Relaxed structures from a DFT study of Ru substituting for Al at the asymmetric 35.4° grain boundary (1 -4 1)/(-11 -4 5) (Σ27) in CsCl-type RuAl

They can include metastable forms and reference structures, such as a clean host or a free molecule. Learned potentials proposed many of the starting structures, and made any amorphous part.

A form of the boundary (Al123Ru139), relaxed in r2SCAN:
262
Lattice="9.8936 0 -0.0022 -4.4971 11.4477 0.0057 -3.3813 3.375 31.3911" pbc="T T T"
Al 0 0 0
Ru 4.947 0 -0.002
Ru -1.371 7.626 0.024
Al 3.587 7.64 0.016
Al -0.881 2.744 0.691
Ru 4.064 2.755 0.699
Al 0.882 6.579 0.719
Ru 5.844 6.577 0.704
Ru -2.265 10.389 0.719
Al 2.699 10.386 0.7
Ru 1.362 1.687 1.411
Al 6.326 1.678 1.373
Al -1.797 5.529 1.429
Ru 3.142 5.518 1.413
Al -0.027 9.323 1.417
Ru 4.938 9.33 1.423
Al 3.587 0.617 2.111
Ru 8.57 0.613 2.12
Ru 0.469 4.459 2.116
Al 5.421 4.471 2.081
Al -2.723 8.282 2.141
Ru 2.224 8.265 2.135
Al 2.704 3.367 2.789
Ru 7.682 3.391 2.79
Al 4.489 7.238 2.829
Al -3.594 11.02 2.827
Ru 1.353 10.981 2.813
Ru -0.461 7.231 2.869
Ru 4.972 2.308 3.447
Al 0.022 2.319 3.475
Al 3.582 9.962 3.512
Al 1.748 6.17 3.556
Ru 6.745 6.197 3.558
Ru -1.37 9.957 3.552
Al 7.18 1.228 4.11
Al -0.89 5.133 4.198
Ru 4.034 5.113 4.166
Ru 2.179 1.264 4.305
Al 0.834 8.918 4.297
Ru 5.788 8.951 4.282
Al 6.291 4.056 4.753
Al -0.001 11.646 4.82
Ru 1.385 3.975 4.94
Ru 3.051 7.902 4.938
Al -1.875 7.907 4.987
Ru 4.912 11.702 5.044
Al 3.674 2.931 5.416
Ru -1.455 2.897 5.536
Al -2.724 10.585 5.617
Al 5.299 6.875 5.651
Ru 2.263 10.714 5.74
Ru 0.334 6.81 5.81
Al 2.683 5.784 6.167
Ru 5.906 1.909 6.283
Ru -2.368 5.746 6.418
Al 4.341 9.496 6.361
Ru -0.484 9.668 6.463
Ru 0.748 1.864 6.582
Al -0.076 4.498 6.76
Ru 5.055 4.626 6.834
Ru 3.234 0.892 6.976
Al 1.763 8.611 7.058
Ru 8.267 1.007 7.215
Ru -3.415 8.567 7.228
Al 2.473 3.435 7.638
Ru 7.216 3.585 7.736
Al -1.296 7.688 7.734
Ru 3.8 7.332 7.799
Ru 0.921 11.298 7.835
Ru -4.054 11.029 7.876
Ru 4.71 2.525 8.44
Ru -0.809 5.583 8.751
Ru 6.462 6.142 8.848
Ru 3.303 10.21 8.762
Ru 0.317 3.314 8.913
Al 4.127 5.158 8.904
Al -1.266 10.396 9.019
Ru 1.949 1.265 9.089
Al 6.793 1.372 9.213
Ru 0.477 8.347 9.22
Al 5.114 8.405 9.47
Al 1.561 6.051 9.648
Ru -0.754 1.335 9.91
Al -2.142 3.824 10.133
Ru 2.637 3.752 10.131
Ru -2.49 8.637 10.322
Ru 1.013 10.919 10.376
Al 4.09 1.574 10.519
Al -3.835 10.824 10.461
Al 2.444 8.705 10.685
Ru 3.795 6.515 10.833
Al -1.226 6.566 10.937
Al 5.036 4.294 11.243
Ru 0.123 4.384 11.198
Ru 6.386 2.142 11.434
Al 1.415 2.059 11.499
Ru -1.671 11.302 11.565
Al 3.228 11.359 11.586
Al -0.295 9.161 11.72
Ru 4.64 9.209 11.748
Ru 1.049 7.011 11.99
Al 6.001 7.042 11.981
Ru -2.597 4.846 12.323
Al 2.395 4.879 12.384
Al -1.232 2.617 12.53
Ru 3.69 2.648 12.661
Ru -4.43 11.863 12.731
Al 0.551 11.86 12.814
Al -3.036 9.672 12.941
Ru 1.913 9.697 12.976
Ru -1.693 7.541 13.175
Al 3.265 7.522 13.204
Al -0.34 5.384 13.522
Ru 4.633 5.368 13.496
Ru 0.993 3.159 13.729
Al 5.956 3.163 13.774
Al -2.17 12.35 13.933
Ru 2.801 12.4 13.945
Ru -0.802 10.174 14.136
Al 4.133 10.19 14.158
Al 0.555 8.01 14.359
Ru 5.503 8.017 14.366
Al -3.027 5.862 14.674
Ru 1.906 5.859 14.67
Ru -1.682 3.649 14.886
Al 3.258 3.686 14.939
Al -4.847 12.884 15.104
Ru 0.094 12.893 15.132
Ru -3.51 10.679 15.308
Al 1.448 10.684 15.321
Al -2.158 8.498 15.558
Ru 2.797 8.493 15.564
Ru -0.781 6.33 15.831
Al 4.173 6.325 15.836
Al 0.567 4.139 16.073
Ru 5.525 4.143 16.086
Ru 1.921 1.929 16.263
Al 6.862 1.939 16.291
Al -1.243 11.137 16.456
Ru 3.697 11.173 16.509
Ru 0.109 8.964 16.724
Al 5.042 8.961 16.721
Ru -3.488 6.806 17.028
Al 1.46 6.813 17.036
Al -2.118 4.632 17.236
Ru 2.817 4.648 17.258
Ru -0.786 2.423 17.45
Al 4.185 2.472 17.461
Al -3.94 11.66 17.62
Ru 1.022 11.664 17.665
Al 2.356 9.439 17.873
Ru -2.618 9.455 17.899
Al -1.249 7.301 18.19
Ru 3.708 7.282 18.219
Ru 0.103 5.125 18.418
Al 5.051 5.151 18.454
Al 1.464 2.962 18.58
Ru 6.445 2.96 18.664
Ru -1.674 12.174 18.734
Al 3.247 12.206 18.865
Al -0.38 9.944 19.011
Ru 4.613 9.977 19.071
Al -3.986 7.78 19.414
Ru 0.966 7.812 19.405
Ru -2.625 5.614 19.646
Al 2.31 5.661 19.674
Al -1.213 3.464 19.808
Ru 3.686 3.52 19.829
Al 0.6 12.764 19.895
Ru -4.371 12.681 19.961
Ru 1.892 10.438 20.197
Al -3.021 10.529 20.151
Al 3.241 8.256 20.457
Ru -1.78 8.308 20.562
Al -0.429 6.118 20.71
Al 5.85 3.999 20.933
Al -2.075 13.249 20.875
Ru 1.002 3.904 21.019
Ru 4.505 6.186 21.072
Al 4.158 10.999 21.262
Ru -0.622 11.071 21.263
Ru 2.769 13.488 21.485
Al 0.455 8.772 21.746
Al -3.099 6.418 21.924
Ru 1.538 6.476 22.174
Al -4.778 13.451 22.181
Ru 0.067 13.558 22.305
Al 3.281 4.427 22.376
Ru -4.447 8.681 22.546
Al -2.111 9.664 22.49
Ru 1.698 11.509 22.482
Ru -1.288 4.613 22.632
Ru 2.825 9.239 22.643
Ru -2.694 12.298 22.954
Ru 6.069 3.794 23.518
Ru 1.094 3.525 23.56
Ru -1.785 7.491 23.596
Al 3.311 7.135 23.661
Ru -5.2 11.238 23.658
Al -0.458 11.388 23.756
Ru 5.43 6.256 24.166
Ru -6.251 13.816 24.179
Al 0.252 6.212 24.337
Ru -1.219 13.93 24.418
Ru -3.04 10.197 24.561
Al 2.091 10.325 24.635
Ru 1.267 12.959 24.813
Ru 2.5 5.154 24.931
Al -2.325 5.327 25.033
Ru 4.383 9.077 24.976
Ru -3.891 12.914 25.111
Al -0.668 9.039 25.227
Ru 1.681 8.012 25.584
Ru -0.248 4.109 25.655
Al -3.284 7.948 25.744
Al 4.739 4.238 25.777
Ru 3.47 11.925 25.859
Al -1.659 11.892 25.979
Ru -2.896 3.12 26.35
Al 3.89 6.916 26.408
Ru -1.036 6.921 26.457
Ru 0.63 10.848 26.455
Al 2.016 3.177 26.575
Al -4.276 10.766 26.642
Ru -3.773 5.872 27.113
Al 1.181 5.904 27.097
Ru -0.164 13.559 27.089
Ru -2.018 9.71 27.228
Al 2.905 9.69 27.196
Al -5.165 13.595 27.285
Ru 3.385 4.866 27.843
Ru -4.73 8.626 27.836
Al 0.267 8.653 27.838
Al -1.566 4.861 27.882
Ru -2.957 12.515 27.948
Al 1.993 12.504 27.919
Ru 2.476 7.592 28.526
Ru 0.662 3.842 28.581
Al 5.609 3.802 28.567
Al -2.473 7.584 28.566
Ru -5.667 11.432 28.604
Al -0.688 11.455 28.605
Al 4.739 6.54 29.253
Ru -0.209 6.558 29.26
Al -3.406 10.352 29.314
Ru 1.546 10.364 29.279
Ru -6.554 14.209 29.274
Al -1.571 14.206 29.283
Ru -2.922 5.493 29.971
Al 2.042 5.5 29.978
Ru -1.127 9.305 29.981
Al 3.812 9.294 29.965
Al -4.311 13.144 30.021
Ru 0.653 13.136 29.983
Al -0.684 4.437 30.695
Ru 4.28 4.434 30.676
Ru -3.828 8.245 30.69
Al 1.134 8.244 30.675
Ru -2.049 12.068 30.695
Al 2.896 12.079 30.704
Al -1.572 7.183 31.379
Ru 3.386 7.197 31.37
